Relaxed surfaces of Ni3Si4 (Pnma)

Miller indices refer to the conventional cell with roughly a = 17.9 Å, b = 3.5 Å, c = 5.5 Å. A slab's termination, or an adsorbate's site, needn't be the most stable one. Unless it was free, the lattice is the bulk crystal's, which may come from another functional.

A (011) slab (48 Ni and 64 Si atoms), relaxed in r2SCAN:
112
Lattice="6.4327 0 0 0 18.0641 0 0 0 25.9896" pbc="T T F"
Si 5.458 4.167 7.068
Si 2.241 4.865 7.068
Si 0.397 0.838 7.593
Si 3.613 8.194 7.593
Si 4.189 11.816 7.944
Si 0.973 15.28 7.944
Ni 3.525 3.244 7.98
Ni 0.309 5.788 7.98
Si 0.717 10.698 8.133
Si 3.934 16.399 8.133
Ni 1.005 3.176 8.184
Ni 4.222 5.856 8.184
Ni 4.458 0.479 8.593
Ni 1.242 8.553 8.593
Ni 5.127 9.756 8.759
Ni 1.91 17.341 8.759
Si 5.439 2.488 8.884
Si 2.222 6.544 8.884
Ni 2.113 12.288 8.949
Ni 5.329 14.808 8.949
Si 2.388 1.528 8.994
Si 5.604 7.504 8.994
Si 2.88 10.026 9.275
Si 6.097 17.07 9.275
Ni 5.918 12.161 9.378
Ni 2.702 14.935 9.378
Si 3.829 4.253 9.938
Si 0.613 4.779 9.938
Si 3.978 13.208 10.092
Si 0.762 13.888 10.092
Si 5.071 0.892 10.752
Ni 1.901 3.108 10.75
Ni 5.117 5.924 10.75
Si 1.855 8.14 10.752
Si 5.235 10.589 10.936
Si 2.019 16.507 10.936
Ni 5.736 3.183 11.121
Ni 2.519 5.849 11.121
Si 2.211 11.654 11.068
Si 5.427 15.443 11.068
Ni 2.785 0.661 11.298
Ni 6.002 8.371 11.298
Ni 3.178 9.724 11.749
Ni 6.394 17.372 11.749
Si 3.73 2.617 11.93
Si 0.514 6.415 11.93
Ni 0.211 12.261 11.909
Ni 3.427 14.835 11.909
Si 0.702 1.528 12.047
Si 3.918 7.504 12.047
Si 0.889 9.967 12.309
Ni 4.029 12.164 12.29
Ni 0.812 14.932 12.29
Si 4.105 17.129 12.309
Si 1.911 4.187 12.861
Si 5.128 4.845 12.861
Si 2.073 13.219 13.129
Si 5.289 13.877 13.129
Si 3.095 0.935 13.68
Ni 6.388 3.132 13.7
Ni 3.172 5.9 13.7
Si 6.311 8.097 13.68
Si 3.282 10.56 13.943
Si 0.066 16.536 13.943
Ni 3.773 3.229 14.08
Ni 0.557 5.803 14.08
Si 0.254 11.649 14.06
Si 3.47 15.447 14.06
Ni 0.806 0.692 14.241
Ni 4.022 8.34 14.241
Ni 1.199 9.694 14.691
Ni 4.415 17.403 14.691
Si 1.773 2.621 14.921
Si 4.989 6.411 14.921
Ni 4.681 12.215 14.869
Ni 1.465 14.881 14.869
Si 5.182 1.557 15.053
Si 1.965 7.475 15.053
Si 5.345 9.924 15.238
Ni 2.083 12.14 15.239
Ni 5.299 14.956 15.239
Si 2.129 17.173 15.238
Si 0.006 4.176 15.898
Si 3.222 4.856 15.898
Si 0.155 13.285 16.052
Si 3.371 13.811 16.052
Ni 4.498 3.129 16.612
Ni 1.282 5.903 16.612
Si 1.104 0.994 16.715
Si 4.32 8.038 16.715
Ni 1.871 3.256 17.041
Ni 5.088 5.776 17.041
Si 1.596 10.56 16.995
Si 4.813 16.536 16.995
Si 4.978 11.52 17.105
Si 1.762 15.576 17.105
Ni 5.29 0.724 17.231
Ni 2.074 8.308 17.231
Ni 5.958 9.511 17.397
Ni 2.742 17.585 17.397
Ni 2.979 12.208 17.806
Ni 6.195 14.888 17.806
Si 3.267 1.666 17.856
Si 0.05 7.366 17.856
Si 6.228 2.784 18.045
Si 3.011 6.248 18.045
Ni 0.459 12.276 18.009
Ni 3.675 14.82 18.009
Si 3.587 9.87 18.396
Si 0.371 17.226 18.396
Si 4.959 13.199 18.921
Si 1.743 13.897 18.921

A (211) slab (48 Ni and 64 Si atoms), relaxed in r2SCAN:
112
Lattice="6.4327 0 0 -2.4001 19.0245 0 0 0 25.2" pbc="T T F"
Si 0.965 13.271 6.988
Si 1.474 5.544 7.304
Ni 1.902 3.304 7.514
Si 3.973 14.336 7.508
Ni -0.693 9.962 7.574
Si -0.256 3.568 7.717
Si 0.48 16.822 7.739
Ni -1.113 12.563 7.777
Si 1.519 1.161 8.146
Si 3.752 10.624 8.073
Ni 2.717 12.586 8.243
Ni 5.567 5.698 8.29
Si 5.093 7.953 8.251
Si 4.884 1.729 8.361
Si 3.571 4.521 8.404
Ni 1.939 15.02 8.353
Si 2.253 8.842 8.575
Si 0.809 11.296 8.564
Ni -1.884 16.255 8.561
Ni 3.142 6.764 8.849
Si -0.298 14.58 8.786
Ni 3.676 18.934 8.843
Ni 1.12 18.924 8.963
Si 0.839 6.855 9.346
Si 2.45 17.051 9.313
Ni 2.975 2.472 9.516
Si -0.843 18.042 9.481
Ni 0.251 9.15 9.671
Ni 0.39 2.4 9.887
Si -1.045 12.411 9.953
Ni 4.003 8.953 10.109
Si -0.213 4.633 10.17
Si 1.997 13.561 10.196
Ni 3.375 11.594 10.55
Si -1.329 15.914 10.743
Si 4.798 2.658 10.77
Ni 3.917 4.764 10.854
Si 6.297 0.284 11.036
Ni 0.791 11.601 10.986
Si 3.019 0.84 11.146
Si 3.265 6.981 11.141
Si 2.039 9.683 11.134
Si 1.828 3.631 11.233
Ni -0.083 14.063 11.199
Ni 2.833 15.544 11.208
Si -1.17 10.329 11.38
Si 0.242 7.931 11.537
Ni 1.95 18.019 11.459
Ni 1.195 5.866 11.586
Si 4.084 13.662 11.652
Ni -0.643 17.977 11.812
Si 5.344 5.938 12.228
Si 0.735 16.079 12.162
Ni 1.114 1.629 12.346
Si 3.791 17.176 12.431
Ni 4.69 8.246 12.545
Ni 4.91 1.417 12.655
Si 3.409 11.512 12.769
Ni 2.054 8.034 12.854
Si 4.257 3.725 12.972
Si 0.033 12.609 13.038
Ni 1.41 10.711 13.388
Si 3.116 15.025 13.548
Ni 1.972 3.797 13.614
Si 2.925 1.732 13.663
Ni -1.182 10.669 13.741
Si 1.937 18.358 13.82
Si 1.34 6.032 13.967
Ni 4.368 13.144 13.992
Ni 0.851 14.624 14.001
Si -0.097 2.682 14.059
Si 0.149 8.824 14.054
Si -1.272 19.005 14.066
Si 3.304 9.379 14.164
Ni -0.023 17.087 14.214
Ni 5.684 4.9 14.346
Si 4.803 7.005 14.43
Si 2.097 12.774 14.457
Ni 3.825 17.094 14.65
Si 3.381 5.031 15.03
Si -1.23 15.127 15.004
Ni 5.598 0.711 15.091
Si 1.813 16.277 15.247
Ni 2.778 7.263 15.313
Ni 2.917 0.513 15.529
Ni 0.193 7.191 15.683
Si 1.611 10.646 15.719
Si 2.329 2.808 15.854
Si 4.751 11.636 15.887
Ni -0.352 9.764 16.237
Ni 0.026 2.9 16.351
Ni 3.524 9.754 16.357
Si 1.066 14.107 16.414
Si 0.915 0.821 16.625
Ni 2.651 12.433 16.639
Si -0.041 17.392 16.636
Si -0.404 5.142 16.796
Si 4.716 7.934 16.839
Ni -1.171 13.667 16.847
Si 4.507 1.71 16.949
Ni 4.034 3.965 16.91
Ni -1.949 16.102 16.957
Si 1.649 8.502 17.054
Si 3.449 18.064 17.127
Ni 1.881 16.125 17.423
Si 3.424 6.095 17.483
Si 0.288 11.866 17.461
Ni 1.461 18.725 17.626
Ni 1.266 6.359 17.686
Si 3.227 14.352 17.692
Si 1.694 4.119 17.896
Si -0.197 15.417 18.212
